Relaxed structures from a DFT study of one Ag atom on free-standing graphene with a divacancy whose 4 rim atoms each carry one H

They can include metastable forms and reference structures, such as a clean host or a free molecule. Learned potentials proposed many of the starting structures, and made any amorphous part.

A slab (C70H4), relaxed in r2SCAN+rVV10:
74
Lattice="14.7285 0 0 -7.3642 12.7552 0 0 0 14" pbc="T T F"
H -0.504 0.899 6.313
H 7.871 11.86 6.305
C -0.56 1.889 6.723
C 7.923 10.867 6.71
C 9.206 0.348 6.92
C 6.751 0.356 6.905
C 4.311 1.787 6.943
C 6.764 1.772 6.928
C 3.099 2.512 6.944
C 5.541 2.487 6.938
C 12.916 2.494 6.928
C 4.262 10.243 6.928
C -5.555 10.262 6.918
C 1.82 10.269 6.933
C 0.596 10.983 6.926
C 3.049 10.969 6.933
C -1.846 12.407 6.923
C 0.609 12.4 6.903
C 3.062 12.386 6.948
C 4.298 0.37 6.955
C 1.878 1.817 7.046
C 9.22 1.761 6.967
C 11.687 1.755 7.002
C 0.632 2.537 6.973
C 7.994 2.473 6.963
C 10.461 2.463 7.002
C 3.083 3.921 6.967
C 5.535 3.898 6.962
C 7.99 3.89 7
C 10.448 3.888 7.036
C 1.852 4.633 7.05
C 4.306 4.613 6.971
C 6.764 4.598 6.999
C 9.219 4.594 7.038
C 1.839 6.038 7.038
C 4.294 6.023 7
C 6.756 6.011 7.036
C 0.605 6.744 7.045
C 3.066 6.732 7.001
C 5.522 6.718 7.028
C 3.054 8.143 6.966
C 5.509 8.123 7.033
C -1.858 8.161 7.042
C 0.597 8.158 7.003
C 4.277 8.834 6.953
C 9.192 8.847 7.045
C -3.088 8.867 7.034
C -0.629 8.866 7.003
C 1.825 8.858 6.96
C 6.729 10.219 6.954
C -3.1 10.293 7.001
C -0.634 10.283 6.963
C 5.483 10.938 7.029
C -4.326 11 7
C -1.86 10.994 6.969
C 11.662 0.321 7.076
C -1.832 3.909 7.057
C 0.623 3.942 7.075
C -0.611 4.629 7.073
C 11.665 4.607 7.084
C -3.071 6.027 7.101
C -0.619 6.044 7.073
C 9.211 6.01 7.073
C -1.85 6.746 7.079
C 7.98 6.712 7.061
C 10.431 6.729 7.097
C -4.304 8.148 7.078
C 7.972 8.127 7.057
C 6.737 8.814 7.056
C -4.302 12.434 7.082
C 1.913 0.459 7.29
C 5.448 12.295 7.278
H 1.026 0.009 7.695
H 6.334 12.742 7.685

A slab (C70H4), relaxed in r2SCAN+rVV10:
74
Lattice="14.7285 0 0 -7.3642 12.7552 0 0 0 14" pbc="T T F"
H 14.089 0.828 6.132
H -6.33 12.615 6.141
C 1.922 0.401 6.419
C -0.616 1.867 6.412
C 1.872 1.786 6.472
C 0.609 2.515 6.47
C 3.083 2.496 6.693
C 12.899 2.487 6.745
C 0.618 3.919 6.692
C 4.3 0.363 6.835
C 4.302 1.779 6.79
C -1.839 3.907 6.829
C 3.077 3.909 6.788
C -0.613 4.617 6.789
C 1.844 4.621 6.789
C -4.299 12.416 6.755
C 5.532 2.485 6.885
C 5.529 3.897 6.922
C 4.299 4.609 6.901
C 11.663 4.608 6.934
C -0.617 6.035 6.889
C 1.839 6.029 6.904
C 0.608 6.738 6.927
C -1.844 12.406 6.941
C 6.751 0.355 6.971
C 6.757 1.772 6.951
C 9.214 1.764 7.027
C 11.681 1.758 6.993
C 7.988 2.475 6.989
C 10.456 2.466 6.991
C 7.984 3.893 6.99
C 10.443 3.892 6.956
C 6.758 4.601 6.991
C 9.214 4.599 6.992
C -3.071 6.026 6.97
C 4.294 6.024 6.994
C 9.207 6.016 7.036
C -1.846 6.739 6.956
C 3.067 6.732 6.995
C 10.431 6.73 7.022
C -1.853 8.157 6.999
C 0.603 8.154 6.999
C -3.082 8.864 7.038
C -0.623 8.862 7.001
C -3.095 10.29 7.004
C -0.627 10.281 7.003
C -4.32 10.997 7.005
C -1.854 10.992 6.967
C 0.604 10.983 7.041
C 0.61 12.4 7.022
C 9.204 0.35 7.053
C 6.753 6.018 7.062
C 5.522 6.727 7.086
C 7.978 6.721 7.103
C -4.302 8.148 7.06
C 3.062 8.147 7.089
C 1.832 8.859 7.068
C 1.829 10.271 7.106
C 11.66 0.34 7.243
C 5.516 8.135 7.203
C 7.974 8.139 7.205
C 4.284 8.846 7.204
C 9.199 8.848 7.166
C 3.059 10.976 7.204
C 3.061 12.393 7.16
C 6.743 8.836 7.302
C -5.538 10.269 7.252
C 4.278 10.259 7.301
C 6.752 10.24 7.527
C 5.489 10.969 7.525
C 7.977 10.888 7.587
C 5.439 12.355 7.579
H 13.691 0.14 7.858
H -6.728 11.927 7.868

A slab (C70H4), relaxed in r2SCAN+rVV10:
74
Lattice="14.7285 0 0 -7.3642 12.7552 0 0 0 14" pbc="T T F"
H 1.028 0.013 6.311
H 6.333 12.745 6.309
C 1.914 0.461 6.719
C 5.447 12.296 6.715
C 11.662 0.321 6.922
C 0.624 3.941 6.938
C -0.611 4.629 6.938
C 11.665 4.607 6.921
C -3.07 6.027 6.902
C -0.619 6.044 6.934
C 9.211 6.01 6.925
C -1.85 6.746 6.926
C 7.98 6.712 6.932
C 10.431 6.729 6.902
C -4.304 8.148 6.919
C 7.972 8.127 6.934
C 6.737 8.814 6.932
C 9.192 8.847 6.948
C -4.302 12.434 6.923
C 1.878 1.818 6.966
C 9.221 1.761 7.034
C 11.687 1.755 7
C 0.632 2.537 7.039
C 7.994 2.473 7.039
C 10.461 2.463 7
C -1.832 3.909 6.951
C 3.083 3.922 7.043
C 5.535 3.898 7.041
C 7.99 3.89 7
C 10.449 3.888 6.967
C 1.852 4.633 6.962
C 4.307 4.613 7.034
C 6.764 4.597 7
C 9.219 4.594 6.962
C 1.839 6.037 6.968
C 4.294 6.023 7
C 6.756 6.011 6.959
C 0.605 6.744 6.961
C 3.066 6.732 7
C 5.522 6.718 6.966
C 3.054 8.143 7.031
C 5.509 8.123 6.957
C -1.858 8.161 6.961
C 0.597 8.158 7
C 4.277 8.834 7.039
C -3.088 8.867 6.966
C -0.629 8.866 7
C 1.825 8.858 7.039
C 6.728 10.218 7.034
C -3.101 10.293 7
C -0.634 10.283 7.038
C 5.482 10.938 6.961
C -4.326 11.001 7
C -1.86 10.994 7.034
C 3.062 12.386 7.05
C 9.206 0.348 7.08
C 4.298 0.37 7.052
C 6.752 0.356 7.098
C 4.311 1.787 7.066
C 6.764 1.772 7.076
C 3.099 2.512 7.068
C 5.541 2.487 7.068
C 12.916 2.493 7.079
C 4.262 10.243 7.062
C -5.556 10.262 7.076
C 1.82 10.268 7.065
C 0.597 10.983 7.074
C 3.05 10.969 7.062
C -1.845 12.407 7.081
C 0.609 12.4 7.098
C -0.561 1.888 7.285
C 7.921 10.867 7.281
H -0.507 0.897 7.691
H 7.866 11.858 7.688

A slab (AgC70H4, net moment 1 μB), relaxed in r2SCAN+rVV10:
75
Lattice="14.7285 0 0 -7.3642 12.7552 0 0 0 14" pbc="T T F"
H 13.691 0.141 5.083
H -6.734 11.933 5.086
C 6.749 10.242 5.415
C 7.974 10.893 5.364
C 5.487 10.97 5.413
C 5.437 12.356 5.357
C 6.74 8.838 5.633
C 4.276 10.26 5.63
C 11.657 0.341 5.685
C 5.514 8.136 5.727
C 7.971 8.141 5.729
C 4.282 8.847 5.724
C -5.543 10.272 5.69
C 3.057 10.977 5.724
C 5.519 6.728 5.841
C 7.975 6.722 5.826
C 3.06 8.147 5.831
C 1.83 8.859 5.849
C 9.196 8.851 5.769
C 1.827 10.272 5.816
C 3.059 12.393 5.767
C 9.202 0.351 5.873
C 9.211 1.765 5.898
C 11.678 1.76 5.928
C 7.985 2.476 5.941
C 10.453 2.468 5.928
C 7.981 3.894 5.938
C 6.754 4.602 5.939
C 9.211 4.6 5.93
C -3.072 6.027 5.939
C 4.292 6.024 5.929
C 6.75 6.018 5.865
C 9.204 6.018 5.887
C -1.848 6.74 5.949
C 3.065 6.733 5.921
C 10.429 6.732 5.895
C -4.304 8.149 5.862
C -1.855 8.158 5.909
C 0.602 8.155 5.911
C -3.083 8.866 5.876
C -0.624 8.863 5.909
C -3.093 10.291 5.912
C -0.627 10.28 5.915
C -4.32 11.002 5.922
C 0.603 10.984 5.882
C 0.608 12.401 5.904
C 6.75 0.356 5.961
C 6.755 1.772 5.986
C 5.526 3.898 6.013
C 10.44 3.893 5.96
C 4.296 4.61 6.025
C 11.661 4.609 5.975
C -0.619 6.035 6.013
C 1.837 6.031 6.006
C 0.606 6.739 5.978
C -1.854 10.991 5.955
C -1.844 12.405 5.993
C 4.301 0.358 6.121
C 5.527 2.483 6.061
C -1.84 3.908 6.077
C 3.073 3.912 6.138
C -0.614 4.618 6.113
C 1.842 4.623 6.124
C 4.301 1.779 6.172
C 12.897 2.487 6.17
C 0.617 3.922 6.215
C -4.293 12.405 6.208
C 3.076 2.499 6.257
C 0.609 2.518 6.447
C 1.866 1.802 6.486
C -0.619 1.869 6.513
C 1.929 0.396 6.639
H 14.082 0.835 6.813
H -6.361 12.616 6.761
Ag 2.308 0.251 8.917

A slab (AgC70H4, net moment 1 μB), relaxed in r2SCAN+rVV10:
75
Lattice="14.7285 0 0 -7.3642 12.7552 0 0 0 14" pbc="T T F"
H 13.689 0.143 5.487
H -6.729 11.932 5.498
C 6.75 10.24 5.826
C 7.977 10.894 5.781
C 5.484 10.971 5.821
C 5.437 12.359 5.77
C 11.66 0.346 6.109
C 6.742 8.837 6.055
C -5.536 10.274 6.113
C 4.275 10.262 6.055
C 5.516 8.139 6.166
C 7.975 8.143 6.16
C 4.283 8.851 6.167
C 9.201 8.854 6.198
C 3.058 10.982 6.159
C 3.061 12.398 6.197
C 9.205 0.356 6.308
C 9.216 1.77 6.333
C 6.755 6.023 6.314
C 9.209 6.022 6.333
C 5.523 6.732 6.293
C 7.979 6.726 6.268
C 10.433 6.736 6.346
C -4.301 8.154 6.308
C 3.063 8.153 6.293
C -3.081 8.87 6.334
C 1.832 8.865 6.314
C 1.829 10.277 6.267
C 0.604 10.99 6.332
C 0.611 12.407 6.345
C 6.753 0.362 6.397
C 6.759 1.779 6.418
C 11.683 1.764 6.357
C 7.99 2.481 6.377
C 10.458 2.472 6.364
C 7.986 3.899 6.38
C 10.445 3.898 6.405
C 6.76 4.608 6.386
C 9.216 4.605 6.374
C 11.664 4.614 6.428
C -3.069 6.032 6.398
C 4.295 6.031 6.392
C -1.845 6.746 6.418
C 3.068 6.739 6.392
C -1.852 8.163 6.377
C 0.604 8.161 6.386
C -0.622 8.869 6.379
C -3.094 10.296 6.364
C -0.626 10.287 6.373
C -4.319 11.004 6.358
C -1.853 10.998 6.403
C -1.843 12.413 6.427
C 4.301 0.37 6.529
C 5.534 2.491 6.487
C -1.837 3.913 6.53
C 5.531 3.904 6.456
C 4.301 4.616 6.482
C -0.616 6.041 6.488
C 1.841 6.036 6.482
C 0.609 6.745 6.457
C 4.304 1.786 6.578
C 12.901 2.492 6.604
C 3.079 3.917 6.589
C -0.612 4.624 6.579
C 1.846 4.628 6.59
C -4.298 12.423 6.603
C 3.085 2.504 6.675
C 0.62 3.927 6.676
C 1.921 0.41 6.928
C 1.873 1.795 6.883
C -0.613 1.87 6.93
C 0.611 2.522 6.884
H 14.094 0.829 7.212
H -6.334 12.627 7.211
Ag 6.694 11.177 8.513

A slab (AgC70H4, net moment 1 μB), relaxed in r2SCAN+rVV10:
75
Lattice="14.7285 0 0 -7.3642 12.7552 0 0 0 14" pbc="T T F"
H 13.701 0.143 5.5
H -6.723 11.934 5.496
C 6.755 10.239 5.807
C 7.982 10.895 5.773
C 5.49 10.97 5.804
C 5.445 12.358 5.769
C 6.747 8.834 6.022
C 4.28 10.259 6.021
C 11.665 0.343 6.102
C 5.52 8.135 6.118
C 7.979 8.14 6.127
C 4.287 8.847 6.118
C -5.532 10.272 6.1
C 3.062 10.979 6.126
C 5.526 6.728 6.236
C 7.983 6.723 6.227
C 3.066 8.148 6.235
C 9.205 8.851 6.174
C 1.833 10.273 6.225
C 3.066 12.395 6.176
C 9.21 0.352 6.282
C 9.22 1.766 6.309
C 7.994 2.478 6.342
C 10.462 2.469 6.347
C 7.99 3.896 6.34
C 6.763 4.604 6.335
C 9.22 4.601 6.34
C 4.299 6.026 6.328
C 6.758 6.019 6.262
C 9.213 6.019 6.297
C 3.072 6.734 6.327
C 10.437 6.732 6.313
C -4.297 8.15 6.28
C -1.848 8.16 6.338
C 0.608 8.157 6.331
C -3.077 8.867 6.304
C -0.618 8.865 6.334
C 1.836 8.861 6.259
C -3.09 10.293 6.341
C -0.622 10.283 6.335
C -4.315 11.001 6.344
C 0.609 10.986 6.294
C 0.615 12.403 6.313
C 6.757 0.358 6.364
C 6.763 1.775 6.38
C 11.687 1.761 6.351
C 5.538 2.488 6.444
C 5.535 3.9 6.404
C 10.449 3.894 6.379
C 4.304 4.612 6.423
C 11.668 4.61 6.401
C -3.065 6.029 6.364
C -0.612 6.038 6.442
C 1.844 6.032 6.421
C -1.841 6.742 6.378
C 0.612 6.741 6.4
C -1.849 10.995 6.374
C -1.838 12.409 6.398
C 4.306 0.366 6.504
C 4.308 1.783 6.543
C -1.833 3.91 6.506
C 3.083 3.913 6.538
C -0.607 4.62 6.543
C 1.85 4.624 6.537
C 3.089 2.501 6.639
C 12.905 2.49 6.596
C 0.624 3.924 6.638
C -4.293 12.42 6.589
C 1.928 0.408 6.918
C 1.878 1.793 6.863
C -0.609 1.871 6.929
C 0.616 2.521 6.864
H 14.098 0.835 7.228
H -6.326 12.627 7.21
Ag 6.762 11.117 8.504

A slab (AgC70H4, net moment 1 μB), relaxed in r2SCAN+rVV10:
75
Lattice="14.7285 0 0 -7.3642 12.7552 0 0 0 14" pbc="T T F"
H 13.719 0.128 5.084
H -6.704 11.92 5.097
C 6.775 10.228 5.41
C 8 10.879 5.368
C 5.513 10.956 5.407
C 5.465 12.343 5.359
C 6.765 8.823 5.617
C 4.301 10.246 5.616
C 11.684 0.325 5.685
C 5.538 8.121 5.7
C 7.996 8.126 5.715
C 4.306 8.832 5.702
C -5.517 10.257 5.699
C 3.082 10.963 5.715
C 6.774 6.003 5.825
C 5.542 6.712 5.803
C 7.999 6.708 5.8
C 3.083 8.132 5.812
C 1.854 8.844 5.842
C 9.221 8.836 5.77
C 1.851 10.257 5.81
C 3.084 12.379 5.761
C 6.773 0.342 5.941
C 9.227 0.336 5.856
C 11.706 1.749 5.919
C 6.779 1.758 5.946
C 9.237 1.752 5.869
C 8.009 2.462 5.9
C 10.476 2.456 5.904
C 8.005 3.88 5.894
C 10.462 3.879 5.944
C 6.778 4.588 5.89
C 9.233 4.586 5.901
C 4.315 6.009 5.891
C 9.228 6.003 5.869
C 3.088 6.717 5.897
C 10.452 6.717 5.897
C -4.281 8.134 5.874
C -1.832 8.142 5.936
C 0.625 8.139 5.92
C -3.06 8.85 5.903
C -0.601 8.848 5.93
C -3.072 10.276 5.942
C -0.604 10.266 5.928
C -4.298 10.983 5.947
C 0.627 10.969 5.881
C 0.633 12.387 5.892
C 5.553 2.471 6.007
C 5.55 3.883 5.96
C 4.321 4.595 5.983
C 11.682 4.595 5.982
C -3.05 6.013 5.952
C -0.596 6.017 6.045
C 1.861 6.014 5.999
C -1.826 6.725 5.976
C 0.63 6.723 5.991
C -1.831 10.977 5.97
C -1.822 12.392 5.985
C 4.322 0.349 6.09
C 4.324 1.767 6.116
C -1.823 3.893 6.112
C 3.099 3.895 6.108
C 1.868 4.606 6.118
C 3.105 2.485 6.212
C 12.907 2.474 6.204
C 0.644 3.903 6.244
C -0.593 4.603 6.159
C -4.277 12.403 6.189
C 1.946 0.389 6.529
C 1.894 1.778 6.451
C 0.644 2.508 6.483
C -0.605 1.86 6.64
H 14.123 0.791 6.769
H -6.3 12.606 6.832
Ag -0.896 2.161 8.916

A slab (AgC70H4, net moment 1 μB), relaxed in r2SCAN+rVV10:
75
Lattice="14.7285 0 0 -7.3642 12.7552 0 0 0 14" pbc="T T F"
Ag 0.735 1.581 5.493
H 13.684 0.132 6.771
H -6.739 11.927 6.781
C 6.743 10.238 7.127
C 7.967 10.888 7.073
C 5.481 10.965 7.125
C 5.431 12.35 7.066
C 6.735 8.835 7.349
C 4.27 10.257 7.348
C 11.652 0.338 7.395
C 5.509 8.134 7.447
C 7.966 8.138 7.446
C 4.276 8.845 7.447
C -5.547 10.269 7.404
C 3.05 10.975 7.443
C 7.971 6.72 7.543
C 9.192 8.848 7.487
C 1.821 10.27 7.543
C 3.053 12.392 7.481
C 9.197 0.349 7.586
C 9.207 1.763 7.609
C 11.674 1.757 7.64
C 7.981 2.474 7.647
C 10.449 2.465 7.642
C 7.977 3.892 7.647
C 9.207 4.598 7.645
C 6.746 6.017 7.582
C 9.2 6.016 7.608
C 5.514 6.726 7.562
C 10.424 6.729 7.626
C -4.31 8.148 7.593
C 3.054 8.146 7.563
C -3.09 8.863 7.617
C 1.824 8.858 7.584
C 0.596 10.983 7.609
C 0.602 12.4 7.622
C 6.744 0.355 7.675
C 6.75 1.772 7.69
C 5.522 3.897 7.724
C 10.436 3.891 7.68
C 4.293 4.609 7.749
C 6.751 4.601 7.65
C 11.656 4.608 7.708
C -3.078 6.026 7.678
C 4.287 6.024 7.656
C -1.854 6.739 7.696
C 0.6 6.739 7.728
C 3.06 6.732 7.657
C -1.861 8.157 7.655
C 0.595 8.155 7.656
C -0.631 8.862 7.654
C -3.103 10.289 7.651
C -0.635 10.28 7.65
C -4.329 10.997 7.65
C -1.862 10.991 7.686
C -1.851 12.406 7.71
C 4.293 0.363 7.817
C 5.526 2.485 7.761
C -1.846 3.907 7.814
C -0.625 6.035 7.765
C 1.833 6.03 7.752
C 4.296 1.779 7.863
C 12.891 2.486 7.887
C 3.071 3.911 7.869
C -0.62 4.618 7.864
C 1.839 4.623 7.87
C -4.306 12.415 7.897
C 3.079 2.499 7.968
C 0.612 3.924 7.969
C 1.915 0.4 8.231
C 1.869 1.789 8.189
C -0.623 1.864 8.216
C 0.603 2.519 8.185
H 14.082 0.823 8.489
H -6.339 12.615 8.507

A slab (AgC70H4, net moment 1 μB), relaxed in r2SCAN+rVV10:
75
Lattice="14.7285 0 0 -7.3642 12.7552 0 0 0 14" pbc="T T F"
H 13.737 0.155 5.515
H -6.688 11.946 5.499
C 6.793 10.249 5.805
C 8.018 10.905 5.77
C 5.527 10.98 5.81
C 5.483 12.37 5.784
C 6.783 8.845 6.02
C 4.315 10.27 6.021
C 11.7 0.355 6.11
C 5.555 8.146 6.114
C 8.014 8.151 6.126
C 4.322 8.857 6.114
C -5.498 10.283 6.101
C 3.098 10.99 6.127
C 5.561 6.739 6.231
C 8.018 6.734 6.224
C 3.101 8.159 6.229
C 9.239 8.862 6.176
C 1.868 10.285 6.223
C 3.101 12.406 6.179
C 9.244 0.363 6.284
C 9.255 1.778 6.31
C 8.029 2.489 6.342
C 10.497 2.48 6.35
C 8.025 3.907 6.337
C 6.798 4.614 6.331
C 9.254 4.612 6.339
C 4.334 6.036 6.322
C 6.794 6.03 6.257
C 9.248 6.03 6.296
C 3.107 6.745 6.322
C 10.471 6.743 6.314
C -4.262 8.162 6.282
C -1.814 8.171 6.34
C 0.643 8.168 6.329
C -3.043 8.878 6.307
C -0.584 8.877 6.335
C 1.871 8.872 6.256
C -3.055 10.304 6.344
C -0.587 10.295 6.335
C -4.281 11.012 6.349
C 0.643 10.997 6.294
C 0.65 12.414 6.313
C 6.791 0.369 6.365
C 6.798 1.786 6.38
C 11.722 1.773 6.356
C 5.572 2.498 6.442
C 5.569 3.91 6.399
C 10.483 3.906 6.381
C 4.339 4.622 6.418
C 11.703 4.622 6.404
C -3.03 6.04 6.367
C -0.577 6.049 6.443
C 1.879 6.043 6.418
C -1.807 6.754 6.38
C 0.647 6.752 6.399
C -1.814 11.006 6.377
C -1.804 12.42 6.4
C 4.34 0.377 6.506
C 4.343 1.794 6.543
C -1.798 3.922 6.51
C 3.118 3.924 6.536
C -0.572 4.632 6.545
C 1.885 4.636 6.536
C 3.124 2.512 6.639
C 12.94 2.502 6.6
C 0.659 3.936 6.64
C -4.259 12.431 6.595
C 1.963 0.419 6.927
C 1.913 1.804 6.867
C -0.573 1.885 6.931
C 0.652 2.534 6.868
H 14.136 0.848 7.229
H -6.289 12.636 7.223
Ag 6.404 11.357 8.501

A slab (AgC70H4, net moment 1 μB), relaxed in r2SCAN+rVV10:
75
Lattice="14.7285 0 0 -7.3642 12.7552 0 0 0 14" pbc="T T F"
Ag 0.974 1.387 5.493
H 13.697 0.094 6.771
H -6.728 11.887 6.789
C 6.756 10.198 7.129
C 7.979 10.848 7.079
C 5.494 10.927 7.124
C 5.445 12.312 7.064
C 6.747 8.795 7.348
C 4.282 10.218 7.343
C 11.665 0.299 7.392
C 5.521 8.094 7.443
C 7.978 8.098 7.445
C 4.288 8.806 7.441
C -5.534 10.229 7.408
C 3.063 10.936 7.438
C 7.983 6.681 7.54
C 9.204 8.809 7.488
C 1.833 10.231 7.536
C 3.065 12.353 7.476
C 9.209 0.31 7.581
C 9.22 1.724 7.604
C 11.686 1.718 7.636
C 7.993 2.435 7.643
C 10.461 2.426 7.637
C 7.989 3.853 7.642
C 6.763 4.561 7.646
C 9.22 4.559 7.64
C 4.299 5.985 7.649
C 6.758 5.977 7.577
C 9.212 5.976 7.603
C 3.072 6.693 7.648
C 5.527 6.687 7.556
C 10.436 6.69 7.621
C -4.297 8.108 7.591
C -1.849 8.118 7.649
C 0.608 8.115 7.646
C 3.067 8.107 7.555
C -3.078 8.824 7.615
C -0.619 8.823 7.646
C 1.836 8.819 7.576
C -0.623 10.241 7.645
C 0.608 10.944 7.603
C 0.614 12.361 7.618
C 6.756 0.316 7.672
C 6.763 1.733 7.687
C 5.535 3.858 7.719
C 10.449 3.852 7.674
C 4.305 4.571 7.743
C 11.668 4.568 7.7
C -3.066 5.987 7.67
C 1.845 5.991 7.742
C -1.842 6.7 7.687
C 0.612 6.699 7.717
C -3.091 10.25 7.652
C -4.316 10.957 7.653
C -1.849 10.952 7.685
C -1.838 12.367 7.709
C 4.306 0.324 7.818
C 5.538 2.445 7.758
C -1.833 3.868 7.807
C -0.612 5.996 7.754
C 4.309 1.74 7.862
C 12.904 2.447 7.884
C 3.083 3.873 7.863
C -0.608 4.579 7.855
C 1.851 4.584 7.862
C -4.293 12.376 7.898
C 3.091 2.461 7.966
C 0.624 3.885 7.961
C 1.926 0.362 8.228
C -0.612 1.827 8.22
C 1.88 1.751 8.186
C 0.614 2.482 8.184
H 14.093 0.786 8.495
H -6.327 12.578 8.507

A slab (C70H4), relaxed in r2SCAN+rVV10:
74
Lattice="14.7285 0 0 -7.3642 12.7552 0 0 0 14" pbc="T T F"
H 13.687 0.138 6.147
H -6.731 11.923 6.128
C 7.974 10.887 6.42
C 5.435 12.355 6.432
C 6.749 10.24 6.488
C 5.486 10.969 6.491
C 6.74 8.837 6.721
C 4.276 10.26 6.724
C 11.658 0.341 6.772
C 5.514 8.136 6.825
C 7.971 8.14 6.819
C 4.282 8.848 6.826
C -5.54 10.269 6.759
C 3.057 10.978 6.823
C 5.519 6.729 6.941
C 7.975 6.722 6.924
C 3.06 8.149 6.946
C 9.197 8.85 6.856
C 1.827 10.273 6.927
C 3.059 12.394 6.861
C 6.749 0.357 7.045
C 9.202 0.351 6.967
C 9.212 1.766 6.991
C 11.679 1.76 7.024
C 7.986 2.477 7.027
C 10.454 2.467 7.028
C 7.982 3.895 7.029
C 6.756 4.603 7.029
C 9.212 4.601 7.032
C 4.292 6.026 7.033
C 6.751 6.019 6.962
C 9.205 6.018 6.993
C 3.065 6.734 7.037
C 10.429 6.731 7.01
C -4.304 8.149 6.969
C -1.855 8.158 7.038
C 0.601 8.156 7.041
C -3.084 8.865 6.992
C -0.625 8.864 7.037
C 1.83 8.861 6.969
C -3.097 10.291 7.016
C -0.629 10.282 7.029
C -4.322 10.998 7.004
C 0.602 10.985 6.989
C 0.608 12.402 7
C 6.755 1.774 7.061
C 5.53 2.486 7.124
C 5.527 3.898 7.093
C 10.441 3.894 7.069
C 4.296 4.611 7.118
C 11.66 4.61 7.096
C -3.073 6.028 7.065
C -0.619 6.037 7.148
C 1.837 6.031 7.129
C -1.849 6.741 7.082
C 0.605 6.74 7.111
C -1.856 10.993 7.055
C -1.846 12.407 7.073
C 4.298 0.364 7.17
C 4.3 1.781 7.215
C -1.841 3.909 7.197
C 3.075 3.911 7.227
C -0.615 4.619 7.24
C 1.842 4.622 7.234
C -4.301 12.417 7.247
C 3.08 2.497 7.314
C 12.897 2.488 7.272
C 0.616 3.921 7.329
C 1.869 1.786 7.531
C 0.607 2.516 7.54
C 1.918 0.401 7.578
C -0.618 1.866 7.599
H 14.087 0.826 7.872
H -6.335 12.615 7.851
